Relaxed crystal structures

In3MoF6 (Fm-3m), relaxed in r2SCAN+U:
{"group": "Fm-3m", "cell": {"a": 9.151}, "sites": [["Mo", "4a", 0, 0, 0], ["In", "4b", 0.5, 0.5, 0.5], ["In", "8c", 0.25, 0.25, 0.25], ["F", "24e", 0.225, 0, 0]]}

LiIn2MoF6 (Fm-3m), relaxed in r2SCAN+U:
{"group": "Fm-3m", "cell": {"a": 8.346}, "sites": [["Mo", "4a", 0, 0, 0], ["Li", "4b", 0.5, 0.5, 0.5], ["In", "8c", 0.25, 0.25, 0.25], ["F", "24e", 0.2486, 0, 0]]}

MgInMoF6 (Imma), relaxed in r2SCAN+U:
{"group": "Imma", "cell": {"a": 7.392, "b": 7.668, "c": 10.686}, "sites": [["Mo", "4a", 0, 0, 0], ["Mg", "4c", 0.25, 0.25, 0.25], ["In", "4e", 0, 0.25, 0.5222], ["F", "4e", 0, 0.25, 0.924], ["F", "4e", 0, 0.25, 0.3042], ["F", "16j", 0.2082, 0.0739, 0.1167]]}

Tl3MoF6 (P21/c), relaxed in r2SCAN+U:
{"group": "P2_1/n", "cell": {"a": 6.1, "b": 6.929, "c": 9.165, "beta": 90.07}, "sites": [["Mo", "2a", 0, 0, 0], ["Tl", "2d", 0, 0, 0.5], ["Tl", "4e", 0.5134, 0.9575, 0.2394], ["F", "4e", 0.081, 0.0727, 0.2124], ["F", "4e", 0.7078, 0.1523, 0.0124], ["F", "4e", 0.1756, 0.2357, 0.9259]]}

Tl3MoF6 (R-3), relaxed in r2SCAN+U:
{"group": "R-3", "cell": {"a": 6.746, "c": 14.614}, "sites": [["Mo", "3a", 0, 0, 0], ["Tl", "3b", 0, 0, 0.5], ["Tl", "6c", 0, 0, 0.2418], ["F", "18f", 0.0356, 0.2594, 0.0861]]}

Tl3MoNF5 (P1), relaxed in r2SCAN+U:
{"group": "P1", "cell": {"a": 6.279, "b": 6.163, "c": 6.496, "alpha": 64.15, "beta": 64.89, "gamma": 60.91}, "sites": [["Mo", "1a", 0.016, 0.042, 0.977], ["Tl", "1a", 0.5057, 0.5146, 0.4965], ["Tl", "1a", 0.2359, 0.2838, 0.2314], ["Tl", "1a", 0.7566, 0.76, 0.7739], ["N", "1a", 0.1454, 0.2703, 0.8464], ["F", "1a", 0.8531, 0.7236, 0.1413], ["F", "1a", 0.8294, 0.1028, 0.2987], ["F", "1a", 0.2943, 0.7376, 0.122], ["F", "1a", 0.1442, 0.8904, 0.7061], ["F", "1a", 0.6838, 0.2482, 0.8886]]}

Tl3MoNF5 (P1), relaxed in r2SCANh:
{"group": "P1", "cell": {"a": 6.277, "b": 6.153, "c": 6.503, "alpha": 64.16, "beta": 65, "gamma": 60.83}, "sites": [["Mo", "1a", 0.016, 0.042, 0.977], ["Tl", "1a", 0.5052, 0.5147, 0.4967], ["Tl", "1a", 0.2349, 0.2838, 0.2307], ["Tl", "1a", 0.7553, 0.7603, 0.7758], ["N", "1a", 0.1452, 0.2684, 0.847], ["F", "1a", 0.8527, 0.7221, 0.1409], ["F", "1a", 0.8306, 0.1032, 0.2958], ["F", "1a", 0.2922, 0.7379, 0.1221], ["F", "1a", 0.1431, 0.8894, 0.7092], ["F", "1a", 0.6856, 0.2477, 0.8886]]}

Tl3MoBrF5 (Cm), relaxed in r2SCAN+U:
{"group": "Cm", "cell": {"a": 11.298, "b": 6.302, "c": 6.778, "beta": 114.03}, "sites": [["Tl", "2a", 0, 0, 0], ["Tl", "2a", 0.1779, 0, 0.6433], ["Tl", "2a", 0.4436, 0, 0.3088], ["Mo", "2a", 0.7322, 0, 0.1668], ["Br", "2a", 0.5018, 0, 0.8322], ["F", "2a", 0.9171, 0, 0.3959], ["F", "4b", 0.1706, 0.2661, 0.319], ["F", "4b", 0.2944, 0.2717, 0.0125]]}

LiSnMoF6 (P-31c), relaxed in r2SCAN+U:
{"group": "P-31c", "cell": {"a": 5.357, "c": 10.331}, "sites": [["Li", "2c", "1/3", "2/3", 0.25], ["Sn", "2b", 0, 0, 0], ["Mo", "2d", "2/3", "1/3", 0.25], ["F", "12i", 0.3538, -0.0039, 0.1426]]}

Tl3MoF6 (C2/m), relaxed in r2SCAN:
{"group": "I2/m", "cell": {"a": 6.813, "b": 6.13, "c": 9.203, "beta": 82.84}, "sites": [["Mo", "2a", 0, 0, 0], ["Tl", "2c", 0, 0, 0.5], ["Tl", "4i", 0.5129, 0, 0.2601], ["F", "4i", 0.0944, 0, 0.2031], ["F", "8j", 0.2064, 0.2343, 0.9275]]}

Tl3MoF6 (I4/m), relaxed in r2SCAN:
{"group": "I4/m", "cell": {"a": 6.369, "c": 9.423}, "sites": [["Mo", "2a", 0, 0, 0], ["Tl", "2b", 0, 0, 0.5], ["Tl", "4d", 0, 0.5, 0.25], ["F", "4e", 0, 0, 0.2183], ["F", "8h", 0.2954, 0.1299, 0]]}

Tl3MoF6 (C2/m), relaxed in r2SCAN+U:
{"group": "I2/m", "cell": {"a": 6.809, "b": 6.156, "c": 9.206, "beta": 83.12}, "sites": [["Mo", "2a", 0, 0, 0], ["Tl", "2c", 0, 0, 0.5], ["Tl", "4i", 0.5138, 0, 0.2585], ["F", "4i", 0.0963, 0, 0.204], ["F", "8j", 0.2055, 0.236, 0.927]]}
